Relaxed crystal structures

La3Zn2Al3 (Cmcm), relaxed in r2SCAN:
{"group": "Cmcm", "cell": {"a": 4.692, "b": 10.889, "c": 15.396}, "sites": [["La", "4c", 0, 0.1148, 0.25], ["La", "8f", 0, 0.3956, 0.108], ["Zn", "8f", 0, 0.3025, 0.5971], ["Al", "4c", 0, 0.8147, 0.25], ["Al", "8f", 0, 0.1136, 0.035]]}

Ti6ZnAl (Fm-3m), relaxed in r2SCAN:
{"group": "Fm-3m", "cell": {"a": 8.064}, "sites": [["Al", "4a", 0, 0, 0], ["Zn", "4b", 0.5, 0.5, 0.5], ["Ti", "24d", 0, 0.25, 0.25]]}

Hf6ZnAl (Fm-3m), relaxed in r2SCAN:
{"group": "Fm-3m", "cell": {"a": 8.599}, "sites": [["Al", "4a", 0, 0, 0], ["Zn", "4b", 0.5, 0.5, 0.5], ["Hf", "24d", 0, 0.25, 0.25]]}

Ru2ZnAl (Fm-3m), relaxed in r2SCAN:
{"group": "Fm-3m", "cell": {"a": 5.982}, "sites": [["Al", "4a", 0, 0, 0], ["Zn", "4b", 0.5, 0.5, 0.5], ["Ru", "8c", 0.25, 0.25, 0.25]]}

V4ZnAl (P4/mmm), relaxed in r2SCAN:
{"group": "P4/mmm", "cell": {"a": 3.098, "c": 8.745}, "sites": [["Al", "1a", 0, 0, 0], ["Zn", "1d", 0.5, 0.5, 0.5], ["V", "2h", 0.5, 0.5, 0.1806], ["V", "2g", 0, 0, 0.3309]]}

Re6ZnAl2 (I4/mmm), relaxed in r2SCAN:
{"group": "I4/mmm", "cell": {"a": 3.013, "c": 28.162}, "sites": [["Zn", "2a", 0, 0, 0], ["Re", "4e", 0, 0, 0.1091], ["Re", "4e", 0, 0, 0.2229], ["Al", "4e", 0, 0, 0.3338], ["Re", "4e", 0, 0, 0.4432]]}

Re20Zn3Al7 (P4/mmm), relaxed in r2SCAN:
{"group": "P4/mmm", "cell": {"a": 3.01, "c": 47.019}, "sites": [["Zn", "1a", 0, 0, 0], ["Re", "2h", 0.5, 0.5, 0.034], ["Re", "2g", 0, 0, 0.0654], ["Al", "2h", 0.5, 0.5, 0.0997], ["Re", "2g", 0, 0, 0.1337], ["Re", "2h", 0.5, 0.5, 0.1662], ["Al", "2g", 0, 0, 0.2002], ["Re", "2h", 0.5, 0.5, 0.2345], ["Re", "2g", 0, 0, 0.2659], ["Zn", "2h", 0.5, 0.5, 0.2999], ["Re", "2g", 0, 0, 0.3339], ["Re", "2h", 0.5, 0.5, 0.3653], ["Al", "2g", 0, 0, 0.3995], ["Re", "2h", 0.5, 0.5, 0.4335], ["Re", "2g", 0, 0, 0.4659], ["Al", "1d", 0.5, 0.5, 0.5]]}

Ta8ZnAl (P4/mmm), relaxed in r2SCAN:
{"group": "P4/mmm", "cell": {"a": 3.362, "c": 15.287}, "sites": [["Al", "1a", 0, 0, 0], ["Zn", "1d", 0.5, 0.5, 0.5], ["Ta", "2h", 0.5, 0.5, 0.0965], ["Ta", "2g", 0, 0, 0.1977], ["Ta", "2h", 0.5, 0.5, 0.3025], ["Ta", "2g", 0, 0, 0.4058]]}

Re20Zn3Al7 (Cmmm), relaxed in r2SCAN:
{"group": "Cmmm", "cell": {"a": 4.253, "b": 21.267, "c": 9.429}, "sites": [["Zn", "2a", 0, 0, 0], ["Al", "4i", 0, 0.2, 0], ["Al", "4i", 0, 0.3995, 0], ["Al", "2c", 0.5, 0, 0.5], ["Zn", "4j", 0, 0.0996, 0.5], ["Al", "4j", 0, 0.2999, 0.5], ["Re", "4k", 0, 0, 0.3274], ["Re", "8n", 0, 0.2004, 0.3306], ["Re", "8n", 0, 0.3998, 0.3291], ["Re", "4l", 0, 0.5, 0.1707], ["Re", "8n", 0, 0.1007, 0.1711], ["Re", "8n", 0, 0.2998, 0.1699]]}
